Relaxed structures: Si0.125Ge0.75Sn0.125/Si on Si0.71875Ge0.28125(001)

Each layer is strained to the substrate's lattice, and an alloy is one quasirandom cell.

Bulk Si0.125Ge0.75Sn0.125, strained in its (001) plane (24 Ge, 4 Si and 4 Sn atoms), relaxed in r2SCAN+rVV10:
32
Lattice="7.7683 0 0 0 7.7683 0 0 0 11.8301" pbc="T T T"
Ge 3.98 3.879 0.626
Ge 7.658 3.868 0.606
Sn 0.005 0.02 0.785
Ge 3.899 0.022 0.78
Sn 1.927 3.794 2.128
Ge 5.825 3.88 2.214
Si 2.048 0.1 2.25
Ge 5.745 7.767 2.316
Ge 5.793 1.936 3.729
Ge 5.813 5.826 3.72
Ge 1.987 1.865 3.808
Sn 1.943 5.904 3.784
Si 3.915 1.915 5.194
Ge 7.748 1.877 5.2
Ge 3.988 5.837 5.279
Ge 7.655 5.888 5.287
Ge 3.985 3.829 6.572
Ge 7.674 3.865 6.601
Ge 3.882 0.039 6.695
Si 7.767 0.017 6.725
Si 1.923 0.007 8.119
Ge 5.844 0.019 8.112
Sn 1.966 3.881 8.111
Ge 5.806 3.864 8.125
Ge 1.957 1.84 9.642
Ge 5.805 1.926 9.556
Ge 5.803 5.842 9.55
Ge 1.959 5.933 9.632
Ge 7.722 1.971 10.98
Ge 7.738 5.799 11.001
Ge 3.927 1.899 11.069
Ge 3.907 5.882 11.086

A superlattice of the two layers (35 Ge, 54 Si and 7 Sn atoms), relaxed in r2SCAN:
96
Lattice="7.7683 0 0 0 7.7683 0 0 0 33.8996" pbc="T T T"
Ge 3.994 3.875 0.679
Ge 7.642 3.859 0.654
Sn 0.029 0.028 0.776
Ge 3.877 0.026 0.765
Sn 1.925 3.787 2.155
Ge 5.745 0.003 2.294
Si 2.052 0.104 2.269
Ge 5.826 3.878 2.269
Ge 5.794 1.919 3.746
Ge 5.813 5.844 3.731
Ge 1.99 1.861 3.832
Sn 1.943 5.905 3.796
Si 3.918 1.91 5.213
Ge 7.748 1.871 5.216
Ge 3.986 5.839 5.29
Ge 7.656 5.895 5.298
Ge 3.988 3.829 6.585
Ge 7.676 3.867 6.608
Si 0.001 0.016 6.739
Ge 3.88 0.036 6.71
Si 1.922 0.008 8.128
Ge 5.846 0.018 8.119
Sn 1.966 3.882 8.125
Ge 5.811 3.865 8.136
Ge 5.808 1.923 9.563
Ge 5.806 5.846 9.559
Ge 1.957 5.94 9.643
Ge 1.953 1.834 9.653
Ge 7.72 1.961 10.995
Ge 7.737 5.808 11.013
Ge 3.929 1.892 11.072
Ge 3.91 5.891 11.09
Ge 3.974 3.88 12.437
Ge 7.662 3.869 12.434
Ge 3.914 0.023 12.628
Sn 7.762 0.018 12.648
Sn 1.934 3.801 13.948
Ge 5.814 3.881 14.016
Si 2.056 0.105 14.084
Ge 5.74 7.767 14.203
Ge 1.998 1.876 15.627
Ge 5.784 1.982 15.568
Ge 5.8 5.781 15.563
Sn 1.96 5.905 15.608
Ge 7.758 1.929 17.004
Si 3.906 1.952 17.044
Ge 3.981 5.802 17.14
Ge 7.665 5.831 17.097
Si 3.927 0.04 18.43
Si 7.728 0.018 18.447
Si 7.759 3.859 18.426
Si 3.898 3.831 18.455
Si 1.946 0.005 19.738
Si 5.824 0.028 19.815
Si 5.835 3.849 19.791
Si 1.938 3.873 19.764
Si 1.939 1.934 21.109
Si 1.946 5.829 21.092
Si 5.825 5.818 21.108
Si 5.83 1.945 21.165
Si 0.004 5.825 22.443
Si 0.012 1.939 22.474
Si 3.872 1.942 22.47
Si 3.882 5.823 22.45
Si 0.006 3.889 23.799
Si 3.878 3.887 23.804
Si 0.004 7.76 23.798
Si 3.88 7.763 23.802
Si 1.939 3.888 25.145
Si 5.828 3.885 25.141
Si 1.938 7.764 25.143
Si 5.83 7.766 25.138
Si 1.937 1.942 26.481
Si 5.83 1.939 26.483
Si 1.937 5.825 26.482
Si 5.829 5.829 26.485
Si 0.002 1.945 27.836
Si 3.88 1.937 27.816
Si 0.004 5.825 27.832
Si 3.878 5.832 27.811
Si 3.883 3.89 29.138
Si -0.001 3.889 29.185
Si 0.011 7.766 29.173
Si 3.869 7.764 29.164
Si 1.944 0 30.543
Si 1.967 3.888 30.502
Si 5.799 3.897 30.5
Si 5.82 7.759 30.479
Si 5.801 1.93 31.798
Si 1.962 1.966 31.868
Si 1.959 5.806 31.878
Si 5.806 5.843 31.85
Si 7.728 2.003 33.108
Si 3.921 1.933 33.208
Si 3.896 5.848 33.245
Si 7.753 5.766 33.162
